Relaxed structures: Pnma SrCaGe(001) on Fm-3m SrO(100)

2 cells of SrCaGe(001) on 6 of SrO(100), with [010] along [001]; the film is strained by +4.6% and −4.5% in the plane and −0.2% along its normal. The learned potential PET-MAD placed the film on the substrate, for up to three pairs of terminations. DFT then relaxed up to 6 Å on each side of the interface, with the rest of the substrate held and the rest of the film rigid, and the same atoms of each slab alone.

The interface (20 Ca, 20 Ge, 42 O and 62 Sr atoms), relaxed in r2SCAN+rVV10:
144
Lattice="3.6408 3.6408 0 -10.9224 10.9224 0 0 0 53.76" pbc="T T F"
Sr 0 0 7.341
Sr -3.641 3.641 7.341
Sr 0 3.641 7.341
Sr -7.282 7.282 7.341
Sr -3.641 7.282 7.341
Sr -7.282 10.922 7.341
O -1.821 5.457 7.412
O 1.819 5.457 7.412
O -5.462 9.098 7.412
O -1.821 9.098 7.412
O -9.103 12.738 7.412
O -5.462 12.738 7.412
O -0.001 0.001 9.892
Sr -1.82 1.822 9.891
Sr 1.821 1.822 9.891
O -3.642 3.642 9.892
O -0.001 3.642 9.892
Sr -5.461 5.463 9.891
Sr -1.82 5.463 9.891
O -7.283 7.283 9.892
O -3.642 7.283 9.892
Sr -9.102 9.104 9.891
Sr -5.461 9.104 9.891
O -7.283 10.924 9.892
Sr 0 0 12.473
O -1.82 1.82 12.473
O 1.82 1.82 12.473
Sr -3.641 3.641 12.473
Sr 0 3.641 12.473
O -5.461 5.461 12.473
O -1.82 5.461 12.473
Sr -7.282 7.282 12.473
Sr -3.641 7.282 12.473
O -9.102 9.102 12.473
O -5.461 9.102 12.473
Sr -7.282 10.922 12.473
O 0 0 15.047
Sr -1.82 1.82 15.047
Sr 1.82 1.82 15.047
O -3.641 3.641 15.047
O 0 3.641 15.047
Sr -5.461 5.461 15.047
Sr -1.82 5.461 15.047
O -7.282 7.282 15.047
O -3.641 7.282 15.047
Sr -9.102 9.102 15.047
Sr -5.461 9.102 15.047
O -7.282 10.922 15.047
Sr 0 0 17.621
O -1.82 1.82 17.621
O 1.82 1.82 17.621
Sr -3.641 3.641 17.621
Sr 0 3.641 17.621
O -5.461 5.461 17.621
O -1.82 5.461 17.621
Sr -7.282 7.282 17.621
Sr -3.641 7.282 17.621
O -9.102 9.102 17.621
O -5.461 9.102 17.621
Sr -7.282 10.922 17.621
Sr -1.801 1.83 20.138
Sr -5.47 9.083 20.138
Sr 1.862 1.881 20.195
O 0.044 3.651 20.187
Sr -1.879 5.388 20.221
O -0.107 7.251 20.22
Sr -1.881 9.06 20.195
Sr -9.029 9.161 20.221
O -3.65 10.879 20.187
O -7.251 11.03 20.22
O -3.67 7.208 20.253
O -10.848 10.952 20.253
O -1.742 1.889 22.472
O -5.529 9.024 22.471
Sr -0.103 7.05 22.71
Sr -7.048 11.026 22.71
Sr 0.057 0.21 22.813
Sr 0.055 3.671 22.845
O -2.039 5.327 22.807
Sr -3.851 7.226 22.813
O -8.967 9.322 22.807
Sr -3.67 10.869 22.844
O -1.969 8.914 23.164
O -8.913 12.892 23.165
Sr -2.346 4.723 25.27
Sr -8.363 9.629 25.27
Ca 2.196 2.501 25.601
Ca -2.5 8.727 25.601
Ge 0.586 5.008 25.904
Ge -5.008 10.337 25.904
Ca -0.787 2.561 27.363
Ca -6.203 8.068 27.363
Ge -3.987 6.132 27.48
Ge -9.771 11.27 27.481
Sr -0.794 6.397 28.326
Sr -6.392 11.72 28.327
Sr 1.891 3.578 29.442
Sr -3.582 9.028 29.443
Ge -1.445 3.251 30.26
Ge -6.906 8.712 30.26
Ca -3.573 5.399 30.446
Ca -9.034 10.86 30.446
Ca -0.087 5.529 31.867
Ca -5.548 10.99 31.867
Ge -2.213 7.678 32.057
Ge -7.674 13.139 32.057
Sr -0.1 1.897 32.819
Sr -5.561 7.358 32.819
Sr -2.828 4.627 34.044
Sr -8.289 10.088 34.044
Ge 0.52 4.942 34.807
Ge -4.941 10.404 34.807
Ca 2.647 2.798 34.995
Ca -2.814 8.259 34.995
Ca -0.843 2.67 36.419
Ca -6.304 8.131 36.419
Ge -4.173 5.983 36.604
Ge -9.634 11.444 36.604
Sr -0.83 6.297 37.37
Sr -6.292 11.758 37.37
Sr 1.9 3.566 38.594
Sr -3.562 9.027 38.594
Ge -1.445 3.251 39.36
Ge -6.906 8.712 39.36
Ca -3.573 5.399 39.546
Ca -9.034 10.86 39.546
Ca -0.087 5.529 40.967
Ca -5.548 10.99 40.967
Ge -2.213 7.678 41.157
Ge -7.674 13.139 41.157
Sr -0.065 1.871 41.925
Sr -5.526 7.332 41.925
Sr -2.783 4.585 43.135
Sr -8.244 10.046 43.135
Ge 0.471 4.976 43.999
Ge -4.991 10.437 43.999
Ca 2.599 2.847 44.095
Ca -2.862 8.308 44.095
Ca -0.702 2.503 45.582
Ge -4.108 5.912 45.56
Ca -6.163 7.964 45.582
Ge -9.57 11.374 45.56
Sr -1.11 6.557 46.422
Sr -6.571 12.018 46.422

The strained slab of Pnma SrCaGe(001) alone (20 Ca, 20 Ge and 20 Sr atoms), relaxed in r2SCAN+rVV10:
60
Lattice="3.6408 3.6408 0 -10.9224 10.9224 0 0 0 34.56" pbc="T T F"
Sr -2.532 4.359 6.574
Sr -7.992 9.818 6.571
Ca 2.514 2.951 7.405
Ge 0.449 5.015 7.439
Ca -2.947 8.414 7.407
Ge -5.012 10.477 7.438
Ca -0.79 2.611 8.903
Ca -6.253 8.074 8.904
Ge -4.121 5.95 8.974
Ge -9.581 11.41 8.973
Sr -0.878 6.346 9.853
Sr -6.339 11.809 9.853
Sr 1.862 3.591 11.07
Sr -3.598 9.053 11.07
Ge -1.448 3.254 11.834
Ge -6.909 8.716 11.834
Ca -3.576 5.403 12.019
Ca -9.037 10.864 12.019
Ca -0.09 5.533 13.441
Ca -5.551 10.994 13.441
Ge -2.216 7.682 13.63
Ge -7.677 13.143 13.63
Sr -0.103 1.9 14.392
Sr -5.564 7.361 14.392
Sr -2.831 4.63 15.617
Sr -8.292 10.092 15.617
Ge 0.517 4.946 16.381
Ge -4.944 10.407 16.381
Ca 2.644 2.802 16.568
Ca -2.817 8.263 16.568
Ca -0.846 2.673 17.993
Ca -6.307 8.134 17.993
Ge -4.176 5.986 18.178
Ge -9.637 11.448 18.178
Sr -0.833 6.3 18.944
Sr -6.295 11.761 18.944
Sr 1.896 3.57 20.167
Sr -3.565 9.031 20.167
Ge -1.448 3.254 20.933
Ge -6.909 8.716 20.933
Ca -3.576 5.403 21.119
Ca -9.037 10.864 21.119
Ca -0.09 5.533 22.541
Ca -5.551 10.994 22.541
Ge -2.216 7.682 22.73
Ge -7.677 13.143 22.73
Sr -0.068 1.875 23.498
Sr -5.529 7.336 23.498
Sr -2.786 4.589 24.709
Sr -8.247 10.05 24.709
Ge 0.467 4.979 25.573
Ge -4.994 10.44 25.573
Ca 2.596 2.851 25.669
Ca -2.865 8.312 25.669
Ge -4.112 5.916 27.133
Ge -9.573 11.377 27.133
Ca -0.705 2.507 27.155
Ca -6.166 7.968 27.155
Sr -1.113 6.56 27.996
Sr -6.574 12.021 27.996
